Relaxed point defects in LaCu4Ag (Cmmm)

Each is one defect in a periodic cell, named by the atoms that it adds and removes. Nearby atoms may have rearranged, and its site needn't be the most stable one. Unless it was free, the lattice is the bulk crystal's, which may come from another functional.

One Cu vacancy (Ag8Cu31La8), relaxed in r2SCAN:
47
Lattice="-5.0703 0 -8.3238 5.0703 0 -8.3238 5.0703 -9.4549 0" pbc="T T T"
Cu 3.798 -7.092 -14.576
Cu 1.266 -2.363 -14.569
Cu 2.535 -7.701 -12.486
Cu 5.07 -6.51 -12.498
La 2.535 -4.73 -12.486
Cu 0 -2.952 -12.488
Cu 2.535 -1.771 -12.486
La 0 -0.01 -12.489
Cu 1.272 -7.092 -10.396
Cu 3.8 -7.077 -10.416
Cu 6.34 -7.077 -10.416
Ag 0 -4.746 -10.418
Ag 5.07 -4.718 -10.392
Cu -1.27 -2.373 -10.401
Cu 1.27 -2.373 -10.401
Cu 3.805 -2.363 -10.402
Ag -2.538 -0.003 -10.399
Ag 2.538 -0.003 -10.399
La 0 -9.315 -8.324
Cu 2.615 -7.707 -8.324
Cu 7.526 -7.707 -8.324
Cu 5.07 -6.486 -8.324
La -2.491 -4.751 -8.324
La 2.491 -4.751 -8.324
Cu 0 -2.944 -8.324
Cu 5.07 -2.915 -8.324
Cu -2.556 -1.775 -8.324
Cu 2.556 -1.775 -8.324
La 0 -0.015 -8.324
Cu 1.272 -7.092 -6.252
Ag 5.07 -4.718 -6.256
Cu 3.8 -7.077 -6.231
Cu 6.34 -7.077 -6.231
Ag 0 -4.746 -6.229
Cu -1.27 -2.373 -6.247
Cu 1.27 -2.373 -6.247
Cu 3.805 -2.363 -6.245
Ag -2.538 -0.003 -6.248
Ag 2.538 -0.003 -6.248
Cu 2.535 -7.701 -4.162
La 2.535 -4.73 -4.162
Cu 0 -2.952 -4.16
Cu 2.535 -1.771 -4.162
La 0 -0.01 -4.158
Cu 5.07 -6.51 -4.149
Cu 3.798 -7.092 -2.072
Cu 1.266 -2.363 -2.078
